Relaxed surfaces of ZrTe5 (Cmcm)

Miller indices refer to the conventional cell with roughly a = 4.0 Å, b = 14.7 Å, c = 13.7 Å. A slab's termination, or an adsorbate's site, needn't be the most stable one. Unless it was free, the lattice is the bulk crystal's, which may come from another functional.

A (010) slab (20 Te and 4 Zr atoms), relaxed in r2SCAN+rVV10:
24
Lattice="4.0219 0 0 0 13.6748 0 0 0 27.7782" pbc="T T F"
Te 0 8.883 7.488
Te 0 11.629 7.488
Te 2.011 3.419 8.968
Zr 2.011 10.256 9.177
Te 0 0.899 9.615
Te 0 5.939 9.615
Te 2.011 7.73 10.751
Te 2.011 12.782 10.751
Zr 0 3.419 11.193
Te 0 10.256 11.401
Te 2.011 2.043 12.882
Te 2.011 4.795 12.882
Te 2.011 8.88 14.897
Te 2.011 11.632 14.897
Te 0 3.419 16.377
Zr 0 10.256 16.585
Te 2.011 0.892 17.027
Te 2.011 5.945 17.027
Te 0 7.736 18.163
Te 0 12.776 18.163
Zr 2.011 3.419 18.601
Te 2.011 10.256 18.81
Te 0 2.046 20.29
Te 0 4.792 20.29

A (041) slab (30 Te and 6 Zr atoms), relaxed in r2SCAN+rVV10 with the first 18 atoms held:
36
Lattice="4.0219 0 0 2.0109 28.332 0 0 0 29.8388" pbc="T T F"
Te 2.011 12.695 11.789
Te 2.011 18.743 12.347
Zr 4.022 14.465 13.057
Zr 2.011 21.59 13.212
Te 4.022 17.311 13.922
Te 4.022 23.359 14.481
Te 2.011 2.153 14.639
Te 4.022 7.808 14.635
Te 2.011 10.412 14.6
Te 4.022 12.442 15.239
Te 2.011 15.045 15.203
Te 4.022 20.701 15.2
Te 4.022 27.826 15.358
Te 2.011 5.542 15.916
Zr 4.022 1.264 16.626
Zr 2.011 8.389 16.782
Te 4.022 4.111 17.492
Te 4.022 10.158 18.05
Te 4.025 0.257 7.546
Te 2.014 25.94 8.282
Zr 4.025 27.691 9.563
Te 2.011 15.349 11.072
Te 4.024 21.02 11.066
Te 2.012 23.687 11.071
Te 4.025 0.064 11.56
Te 4.025 25.705 11.725
Te 2.009 22.853 18.21
Te 4.02 25.55 18.203
Te 2.01 1.825 18.785
Te 4.022 7.504 18.766
Te 2.01 27.562 18.813
Te 4.019 20.632 19.437
Zr 4.02 23.473 20.376
Te 2.008 19.287 20.967
Te 2.009 25.146 21.738
Te 2.009 22.38 22.221
